Relaxed crystal structures

NaMgBN2 (P4/nmm), relaxed in r2SCAN:
{"group": "P4/nmm", "origin": 2, "cell": {"a": 4.105, "c": 8.879}, "sites": [["Mg", "2a", 0.75, 0.25, 0], ["Na", "2b", 0.75, 0.25, 0.5], ["N", "2c", 0.25, 0.25, 0.0642], ["B", "2c", 0.25, 0.25, 0.2223], ["N", "2c", 0.25, 0.25, 0.3677]]}

NaBeBN2 (Ima2), relaxed in r2SCAN:
{"group": "Ima2", "cell": {"a": 7.513, "b": 5.419, "c": 4.995}, "sites": [["Na", "4a", 0, 0, 0], ["B", "4b", 0.25, 0.6401, 0.1348], ["Be", "4b", 0.25, 0.3545, 0.8764], ["N", "4b", 0.25, 0.3791, 0.1953], ["N", "4b", 0.25, 0.6603, 0.8283]]}

NaMgBN2 (I-4m2), relaxed in r2SCAN:
{"group": "I-4m2", "cell": {"a": 3.504, "c": 10.113}, "sites": [["Na", "2a", 0, 0, 0], ["Mg", "2c", 0, 0.5, 0.25], ["B", "2b", 0, 0, 0.5], ["N", "4e", 0, 0, 0.3684]]}

NaBeAlN2 (P2/m), relaxed in r2SCAN:
{"group": "P2/m", "cell": {"a": 5.211, "b": 3.041, "c": 6.406, "beta": 91.15}, "sites": [["Na", "1a", 0, 0, 0], ["Na", "1e", 0.5, 0.5, 0], ["Al", "2n", 0.1841, 0.5, 0.3693], ["Be", "2m", 0.655, 0, 0.3262], ["N", "2m", 0.342, 0, 0.2705], ["N", "2n", 0.8178, 0.5, 0.3249]]}

NaBaBN2 (P4/nmm), relaxed in r2SCAN:
{"group": "P4/nmm", "origin": 2, "cell": {"a": 4.167, "c": 10.091}, "sites": [["Na", "2a", 0.75, 0.25, 0], ["Ba", "2c", 0.25, 0.25, 0.6445], ["N", "2c", 0.25, 0.25, 0.1191], ["B", "2c", 0.25, 0.25, 0.2501], ["N", "2c", 0.25, 0.25, 0.3843]]}

NaBaBN2 (Aem2), relaxed in r2SCAN:
{"group": "Aem2", "cell": {"a": 9.726, "b": 5.889, "c": 6.043}, "sites": [["Na", "4a", 0, 0, 0], ["Ba", "4c", 0.3512, 0.25, 0.1205], ["B", "4c", 0.2466, 0.25, 0.6576], ["N", "4c", 0.126, 0.25, 0.7616], ["N", "4c", 0.3754, 0.25, 0.5758]]}

NaSrBN2 (Aem2), relaxed in r2SCAN:
{"group": "Aem2", "cell": {"a": 9.59, "b": 5.588, "c": 5.791}, "sites": [["Na", "4a", 0, 0, 0], ["Sr", "4c", 0.3605, 0.25, 0.083], ["B", "4c", 0.2522, 0.25, 0.633], ["N", "4c", 0.1372, 0.25, 0.7612], ["N", "4c", 0.3782, 0.25, 0.5308]]}

NaBeBN2 (Fmmm), relaxed in r2SCAN:
{"group": "Fmmm", "cell": {"a": 7.315, "b": 7.517, "c": 7.377}, "sites": [["Na", "8f", 0.25, 0.25, 0.25], ["B", "8g", 0.1337, 0, 0], ["N", "8g", 0.3259, 0, 0], ["N", "8h", 0, 0.1507, 0], ["Be", "8h", 0, 0.3636, 0]]}
